Relaxed structures from a DFT study of the reaction In(CH3)3(g) → In(CH3)2* + CH3* (dissociative adsorption; In(CH3)2 goes to the P atom and CH3 to the Ga atom) at the two atoms of one dimer (bare Ga and bare P) on clean GaP(001)-2×4 with mixed dimers

They can include metastable forms and reference structures, such as a clean host or a free molecule. Learned potentials proposed many of the starting structures, and made any amorphous part.

A slab (C3Ga50H33InP50), relaxed in r2SCAN+rVV10 with the first 56 atoms held:
137
Lattice="15.3776 0 0 0 15.3776 0 0 0 27.5" pbc="T T F"
H 0.835 0 6
H 3.01 0 6
H 6.854 0 6
H 8.524 0 6
H 10.698 0 6
H 14.543 0 6
H 3.01 3.844 6
H 4.679 3.844 6
H 6.854 3.844 6
H 10.698 3.844 6
H 12.368 3.844 6
H 14.543 3.844 6
H 0.835 7.689 6
H 3.01 7.689 6
H 6.854 7.689 6
H 8.524 7.689 6
H 10.698 7.689 6
H 14.543 7.689 6
H 3.01 11.533 6
H 4.679 11.533 6
H 6.854 11.533 6
H 10.698 11.533 6
H 12.368 11.533 6
H 14.543 11.533 6
P 1.922 0 6.929
P 5.767 0 6.929
P 9.611 0 6.929
P 13.455 0 6.929
P 1.922 3.844 6.929
P 5.767 3.844 6.929
P 9.611 3.844 6.929
P 13.455 3.844 6.929
P 1.922 7.689 6.929
P 5.767 7.689 6.929
P 9.611 7.689 6.929
P 13.455 7.689 6.929
P 1.922 11.533 6.929
P 5.767 11.533 6.929
P 9.611 11.533 6.929
P 13.455 11.533 6.929
Ga 1.922 1.922 8.288
Ga 5.767 1.922 8.288
Ga 9.611 1.922 8.288
Ga 13.455 1.922 8.288
Ga 1.922 5.767 8.288
Ga 5.767 5.767 8.288
Ga 9.611 5.767 8.288
Ga 13.455 5.767 8.288
Ga 1.922 9.611 8.288
Ga 5.767 9.611 8.288
Ga 9.611 9.611 8.288
Ga 13.455 9.611 8.288
Ga 1.922 13.455 8.288
Ga 5.767 13.455 8.288
Ga 9.611 13.455 8.288
Ga 13.455 13.455 8.288
P 3.848 1.91 9.616
P 11.562 1.915 9.615
P 7.705 1.979 9.625
P 7.706 5.718 9.602
P 3.851 5.762 9.629
P 11.559 5.774 9.632
P 3.849 9.596 9.618
P 11.561 9.597 9.618
P 7.706 9.664 9.622
P 7.705 13.415 9.598
P 3.849 13.465 9.624
P 11.562 13.471 9.625
P 0.021 1.955 9.731
P 0.02 5.734 9.741
P 0.021 9.645 9.73
P 0.021 13.425 9.74
Ga 3.905 7.684 10.946
Ga 7.736 7.679 10.875
Ga 7.733 15.373 10.884
Ga 3.901 0.007 10.953
Ga 11.663 0.015 10.953
Ga 3.915 3.822 11.001
Ga 11.523 3.83 10.995
Ga 7.763 3.866 11.034
Ga 11.648 7.694 10.959
Ga 3.907 11.525 10.981
Ga 11.532 11.528 10.976
Ga 7.765 11.558 11.016
Ga 0.047 0.007 11.127
Ga 0.04 7.696 11.117
Ga 0.08 3.838 11.199
Ga 0.086 11.529 11.195
P 5.842 7.632 12.215
P 9.666 7.657 12.193
P 5.832 15.332 12.217
P 9.682 15.351 12.169
P 5.853 11.571 12.345
P 5.859 3.855 12.387
P 9.624 3.867 12.421
P 9.633 11.581 12.387
P 2.062 0.027 12.512
P 13.393 3.811 12.531
P 2.053 7.718 12.504
P 13.399 11.514 12.519
P 13.459 0.037 12.553
P 2.087 3.804 12.581
P 13.454 7.721 12.554
P 2.089 11.513 12.576
Ga 3.101 5.789 13.4
Ga 12.387 5.782 13.406
Ga 3.143 13.486 13.418
Ga 12.374 13.484 13.401
Ga 3.237 9.586 13.507
Ga 12.271 9.605 13.514
Ga 5.958 1.823 13.637
Ga 9.537 1.817 13.63
Ga 3.262 1.88 13.554
Ga 12.234 1.897 13.553
Ga 5.862 9.547 13.571
Ga 9.623 9.553 13.597
Ga 5.606 5.81 13.792
Ga 9.876 5.842 13.79
Ga 5.665 13.508 13.78
Ga 9.861 13.553 13.758
Ga 7.732 6.74 14.742
Ga 7.763 14.39 14.83
P 7.732 9.131 15.021
P 7.752 1.399 15.158
H 4.528 11.009 16.228
H 8.418 12.453 16.188
H 4.488 9.327 16.799
H 6.841 13.107 16.796
C 4.818 10.339 17.042
C 7.728 12.513 17.032
In 6.987 10.434 17.355
H 4.303 10.662 17.949
H 8.248 12.932 17.894
H 9.087 9.247 18.685
H 7.671 8.185 18.777
C 8.009 9.22 18.843
H 7.798 9.588 19.848

A slab (C3Ga50H33InP50), relaxed in r2SCAN+rVV10 with the first 56 atoms held:
137
Lattice="15.3776 0 0 0 15.3776 0 0 0 27.5" pbc="T T F"
H 0.835 0 6
H 3.01 0 6
H 6.854 0 6
H 8.524 0 6
H 10.698 0 6
H 14.543 0 6
H 3.01 3.844 6
H 4.679 3.844 6
H 6.854 3.844 6
H 10.698 3.844 6
H 12.368 3.844 6
H 14.543 3.844 6
H 0.835 7.689 6
H 3.01 7.689 6
H 6.854 7.689 6
H 8.524 7.689 6
H 10.698 7.689 6
H 14.543 7.689 6
H 3.01 11.533 6
H 4.679 11.533 6
H 6.854 11.533 6
H 10.698 11.533 6
H 12.368 11.533 6
H 14.543 11.533 6
P 1.922 0 6.929
P 5.767 0 6.929
P 9.611 0 6.929
P 13.455 0 6.929
P 1.922 3.844 6.929
P 5.767 3.844 6.929
P 9.611 3.844 6.929
P 13.455 3.844 6.929
P 1.922 7.689 6.929
P 5.767 7.689 6.929
P 9.611 7.689 6.929
P 13.455 7.689 6.929
P 1.922 11.533 6.929
P 5.767 11.533 6.929
P 9.611 11.533 6.929
P 13.455 11.533 6.929
Ga 1.922 1.922 8.288
Ga 5.767 1.922 8.288
Ga 9.611 1.922 8.288
Ga 13.455 1.922 8.288
Ga 1.922 5.767 8.288
Ga 5.767 5.767 8.288
Ga 9.611 5.767 8.288
Ga 13.455 5.767 8.288
Ga 1.922 9.611 8.288
Ga 5.767 9.611 8.288
Ga 9.611 9.611 8.288
Ga 13.455 9.611 8.288
Ga 1.922 13.455 8.288
Ga 5.767 13.455 8.288
Ga 9.611 13.455 8.288
Ga 13.455 13.455 8.288
P 3.849 1.908 9.616
P 11.563 1.909 9.614
P 7.705 1.974 9.627
P 7.705 5.715 9.605
P 3.853 5.761 9.633
P 11.559 5.768 9.634
P 3.85 9.601 9.62
P 11.561 9.6 9.619
P 7.705 9.665 9.621
P 7.704 13.415 9.599
P 3.849 13.472 9.621
P 11.562 13.476 9.622
P 0.02 1.953 9.73
P 0.021 5.732 9.74
P 0.021 9.648 9.727
P 0.021 13.428 9.74
Ga 3.912 7.686 10.943
Ga 7.735 7.682 10.869
Ga 7.733 15.369 10.899
Ga 3.901 0.009 10.961
Ga 11.66 0.014 10.963
Ga 3.917 3.816 11.001
Ga 11.524 3.82 10.995
Ga 7.764 3.86 11.035
Ga 11.648 7.692 10.951
Ga 3.908 11.537 10.98
Ga 11.531 11.538 10.974
Ga 7.765 11.557 11.017
Ga 0.044 0.009 11.137
Ga 0.041 7.698 11.103
Ga 0.081 3.835 11.196
Ga 0.082 11.531 11.191
P 5.848 7.642 12.224
P 9.664 7.654 12.188
P 5.828 15.326 12.225
P 9.684 15.338 12.179
P 5.85 11.6 12.346
P 5.861 3.84 12.39
P 9.625 3.847 12.424
P 9.634 11.605 12.384
P 2.062 0.019 12.513
P 13.397 3.797 12.529
P 2.053 7.716 12.5
P 13.461 7.716 12.549
P 13.4 11.539 12.517
P 13.454 0.022 12.557
P 2.085 3.794 12.58
P 2.085 11.54 12.57
Ga 3.085 5.778 13.389
Ga 12.408 5.769 13.392
Ga 3.202 13.501 13.449
Ga 12.303 13.493 13.441
Ga 3.186 9.61 13.471
Ga 12.316 9.621 13.473
Ga 5.984 1.804 13.649
Ga 9.512 1.793 13.643
Ga 3.271 1.86 13.558
Ga 12.227 1.874 13.558
Ga 5.8 9.577 13.552
Ga 9.701 9.569 13.558
Ga 5.586 5.801 13.77
Ga 9.905 5.828 13.762
Ga 5.768 13.54 13.828
Ga 9.744 13.575 13.812
Ga 7.741 6.66 14.716
P 7.744 9.108 14.934
P 7.751 1.387 15.184
Ga 7.76 14.323 15.197
H 7.946 12.262 16.392
H 5.033 11.019 16.931
C 7.799 13.234 16.894
In 7.562 10.168 17.293
H 6.862 13.238 17.451
H 10.217 10.507 17.626
H 8.646 13.416 17.556
C 5.473 10.422 17.73
H 4.98 9.45 17.752
C 9.458 10.112 18.301
H 9.714 9.082 18.551
H 5.324 10.927 18.683
H 9.435 10.71 19.211

A slab (C3Ga50H33InP50), relaxed in r2SCAN+rVV10 with the first 56 atoms held:
137
Lattice="15.3776 0 0 0 15.3776 0 0 0 27.5" pbc="T T F"
H 0.835 0 6
H 3.01 0 6
H 6.854 0 6
H 8.524 0 6
H 10.698 0 6
H 14.543 0 6
H 3.01 3.844 6
H 4.679 3.844 6
H 6.854 3.844 6
H 10.698 3.844 6
H 12.368 3.844 6
H 14.543 3.844 6
H 0.835 7.689 6
H 3.01 7.689 6
H 6.854 7.689 6
H 8.524 7.689 6
H 10.698 7.689 6
H 14.543 7.689 6
H 3.01 11.533 6
H 4.679 11.533 6
H 6.854 11.533 6
H 10.698 11.533 6
H 12.368 11.533 6
H 14.543 11.533 6
P 1.922 0 6.929
P 5.767 0 6.929
P 9.611 0 6.929
P 13.455 0 6.929
P 1.922 3.844 6.929
P 5.767 3.844 6.929
P 9.611 3.844 6.929
P 13.455 3.844 6.929
P 1.922 7.689 6.929
P 5.767 7.689 6.929
P 9.611 7.689 6.929
P 13.455 7.689 6.929
P 1.922 11.533 6.929
P 5.767 11.533 6.929
P 9.611 11.533 6.929
P 13.455 11.533 6.929
Ga 1.922 1.922 8.288
Ga 5.767 1.922 8.288
Ga 9.611 1.922 8.288
Ga 13.455 1.922 8.288
Ga 1.922 5.767 8.288
Ga 5.767 5.767 8.288
Ga 9.611 5.767 8.288
Ga 13.455 5.767 8.288
Ga 1.922 9.611 8.288
Ga 5.767 9.611 8.288
Ga 9.611 9.611 8.288
Ga 13.455 9.611 8.288
Ga 1.922 13.455 8.288
Ga 5.767 13.455 8.288
Ga 9.611 13.455 8.288
Ga 13.455 13.455 8.288
P 3.849 1.91 9.618
P 11.561 1.908 9.617
P 7.705 1.978 9.625
P 7.705 5.725 9.601
P 3.85 5.769 9.626
P 11.562 5.772 9.626
P 3.849 9.598 9.618
P 11.562 9.596 9.618
P 7.705 9.665 9.626
P 7.705 13.413 9.6
P 3.849 13.463 9.624
P 11.562 13.467 9.625
P 0.021 1.956 9.731
P 0.021 5.736 9.741
P 0.021 9.645 9.73
P 0.021 13.426 9.74
Ga 3.906 7.689 10.949
Ga 7.735 7.682 10.887
Ga 7.734 15.371 10.885
Ga 3.904 0.004 10.951
Ga 11.657 0.006 10.956
Ga 3.911 3.83 10.992
Ga 11.53 3.831 10.986
Ga 7.765 3.871 11.025
Ga 11.653 7.689 10.955
Ga 3.911 11.524 10.985
Ga 11.529 11.525 10.979
Ga 7.765 11.558 11.024
Ga 0.042 0.009 11.123
Ga 0.042 7.697 11.121
Ga 0.081 3.84 11.197
Ga 0.082 11.529 11.192
P 5.835 7.639 12.224
P 9.677 7.641 12.185
P 5.834 15.333 12.225
P 9.678 15.337 12.185
P 5.855 3.874 12.367
P 9.631 3.876 12.403
P 5.852 11.573 12.361
P 9.634 11.575 12.396
P 2.059 0.037 12.508
P 13.397 3.814 12.525
P 2.058 7.717 12.507
P 13.398 11.509 12.521
P 13.456 0.036 12.555
P 2.087 3.816 12.576
P 13.457 7.715 12.553
P 2.086 11.51 12.573
Ga 3.12 5.792 13.413
Ga 12.38 5.779 13.412
Ga 3.116 13.491 13.408
Ga 12.383 13.479 13.405
Ga 3.255 1.896 13.543
Ga 12.243 1.906 13.544
Ga 3.228 9.584 13.52
Ga 12.272 9.594 13.518
Ga 9.557 1.836 13.608
Ga 5.937 1.852 13.614
Ga 5.868 9.549 13.591
Ga 9.633 9.533 13.587
Ga 5.632 5.815 13.796
Ga 9.867 5.837 13.792
Ga 5.623 13.506 13.803
Ga 9.875 13.529 13.795
Ga 7.746 14.478 14.724
Ga 7.746 6.708 14.81
P 7.752 9.1 14.991
P 7.749 1.441 15.112
H 6.778 6.401 17.142
H 8.577 6.368 17.09
H 10.433 9.497 17.5
H 5.063 9.556 17.512
C 7.697 6.763 17.62
In 7.743 8.978 17.732
H 5.909 11.021 18.038
C 5.839 9.941 18.176
C 9.681 9.854 18.206
H 9.644 10.943 18.152
H 7.724 6.28 18.601
H 10 9.57 19.211
H 5.532 9.746 19.206
